Relaxed point defects in RbAlTe2 (I4/mcm)

Each is one defect in a periodic cell, named by the atoms that it adds and removes. Nearby atoms may have rearranged, and its site needn't be the most stable one. Unless it was free, the lattice is the bulk crystal's, which may come from another functional.

Al in place of one Te atom (Al13Rb12Te23, charge -2, atomic moments summing to 0.3 μB), relaxed in r2SCAN+rVV10:
48
Lattice="4.3937 4.3937 10.4725 -4.3937 -4.3937 10.4725 8.7873 -8.7873 0" pbc="T T T"
Rb 8.751 -8.702 1.732
Rb 4.49 -4.427 1.737
Te 5.761 -7.421 3.456
Te 2.972 -1.413 3.476
Rb 8.737 -8.779 5.227
Rb 4.407 -4.443 5.22
Al 8.757 -4.425 5.191
Al 4.381 -0.011 5.233
Te 5.796 -10.243 6.926
Te 2.954 -7.386 6.934
Te 7.349 -5.829 6.98
Te 1.399 -2.994 6.965
Te 5.794 -1.415 6.981
Te 2.982 1.403 6.985
Rb 8.711 -8.774 8.705
Rb 4.4 -4.453 8.706
Al -0.011 -4.397 8.717
Al 8.74 -4.437 8.732
Al 4.394 -0.001 8.725
Al 4.612 -8.586 8.897
Te 3.012 -10.168 10.46
Al 6.062 -7.107 10.46
Te 1.397 -5.804 10.46
Te 10.227 -5.79 10.458
Te -1.415 -2.986 10.461
Te 7.397 -2.944 10.46
Te 2.97 -1.411 10.459
Te 5.809 1.414 10.462
Al 4.613 -8.586 12.023
Rb 8.712 -8.775 12.215
Rb 4.4 -4.455 12.214
Al -0.009 -4.396 12.206
Al 8.738 -4.44 12.186
Al 4.392 -0.003 12.196
Te 7.343 -5.826 13.941
Te 5.792 -1.415 13.941
Te 2.983 1.404 13.936
Te 5.802 -10.239 13.995
Te 2.957 -7.382 13.983
Te 1.399 -2.993 13.961
Rb 8.735 -8.778 15.692
Rb 4.407 -4.444 15.699
Al 8.758 -4.426 15.727
Al 4.382 -0.008 15.69
Te 2.973 -1.413 17.444
Te 5.765 -7.423 17.459
Rb 8.751 -8.699 19.189
Rb 4.491 -4.425 19.185

Al in place of one Rb atom (Al13Rb11Te24, charge +2), relaxed in r2SCAN+rVV10:
48
Lattice="4.3937 4.3937 10.4725 -4.3937 -4.3937 10.4725 8.7873 -8.7873 0" pbc="T T T"
Rb 4.289 -4.526 1.703
Te 2.838 -1.294 3.332
Te 5.697 -7.368 3.436
Rb 8.567 -8.78 4.901
Rb 4.296 -4.481 5.197
Al 4.32 -0.087 5.316
Al 8.588 -4.277 5.424
Te 1.327 -3.012 6.946
Te 5.758 -1.498 6.916
Te 2.944 1.383 6.943
Te 5.736 -10.168 6.973
Te 2.883 -7.376 6.953
Te 7.284 -5.86 6.968
Rb 8.763 -8.801 8.606
Al 0.128 -4.631 8.577
Al 4.293 -8.789 8.677
Rb 4.37 -4.383 8.679
Al 4.348 -0.067 8.718
Al 8.707 -4.467 8.76
Te 1.553 -6.067 10.307
Te 2.897 -10.213 10.43
Te 5.766 -7.385 10.392
Te 7.287 -3.026 10.444
Te 2.902 -1.46 10.443
Te 10.141 -5.817 10.472
Te -1.29 -3.021 10.528
Te 5.762 1.308 10.461
Al 4.267 -8.733 12.027
Al 0.267 -4.693 11.983
Rb 8.78 -8.588 12.162
Rb 4.424 -4.414 12.182
Al 8.716 -4.421 12.199
Al 4.314 -0.049 12.201
Al -1.517 -3.093 13.18
Te 5.714 -10.016 13.922
Te 2.938 -7.42 13.931
Te 1.145 -2.955 13.884
Te 2.916 1.356 13.941
Te 7.301 -5.814 13.966
Te 5.703 -1.462 13.967
Rb 4.373 -4.433 15.698
Al 8.718 -4.374 15.675
Al 4.272 -0.054 15.683
Rb 8.745 -8.684 15.868
Te 5.756 -7.417 17.517
Te 2.873 -1.469 17.483
Rb 4.262 -4.525 19.151
Rb -0.002 -0.025 19.664

Al in place of one Rb atom (Al13Rb11Te24, charge +1, atomic moments summing to 0.5 μB), relaxed in r2SCAN+rVV10:
48
Lattice="4.3937 4.3937 10.4725 -4.3937 -4.3937 10.4725 8.7873 -8.7873 0" pbc="T T T"
Rb 4.305 -4.508 1.698
Te 5.702 -7.384 3.438
Te 2.903 -1.35 3.358
Rb 8.603 -8.806 4.878
Rb 4.299 -4.499 5.185
Al 4.345 -0.091 5.292
Al 8.543 -4.208 5.423
Te 1.368 -3.018 6.844
Te 5.765 -1.491 6.937
Te 2.95 1.368 6.937
Te 5.738 -10.179 6.987
Te 2.902 -7.396 6.957
Te 7.269 -5.84 6.988
Al 0.117 -4.567 8.553
Rb -0.037 -0.037 8.59
Al 4.3 -8.797 8.709
Rb 4.366 -4.382 8.673
Al 4.353 -0.062 8.715
Al 8.685 -4.448 8.766
Te 1.564 -6.045 10.278
Te 5.76 -7.392 10.431
Te -1.243 -3.1 10.447
Te 2.903 -1.467 10.425
Te 2.913 -10.205 10.478
Te 10.111 -5.831 10.467
Te 7.276 -3.014 10.468
Te 5.768 1.311 10.458
Al 0.274 -4.699 12
Al 4.263 -8.717 12.123
Rb 8.742 -8.655 12.168
Rb 4.387 -4.422 12.177
Al 8.706 -4.428 12.203
Al 4.317 -0.058 12.179
Al -1.575 -3.062 13.16
Te 2.865 -7.337 13.935
Te 1.199 -2.983 13.896
Te 5.731 -1.473 13.917
Te 2.914 1.343 13.912
Te 7.306 -5.83 13.972
Te 5.648 -9.946 14.08
Al 4.297 -0.072 15.637
Rb 4.37 -4.419 15.691
Al 8.726 -4.39 15.681
Rb 8.73 -8.703 15.878
Te 2.91 -1.479 17.418
Te 5.731 -7.376 17.554
Rb 4.275 -4.489 19.167
Rb -0.01 -0.026 19.662
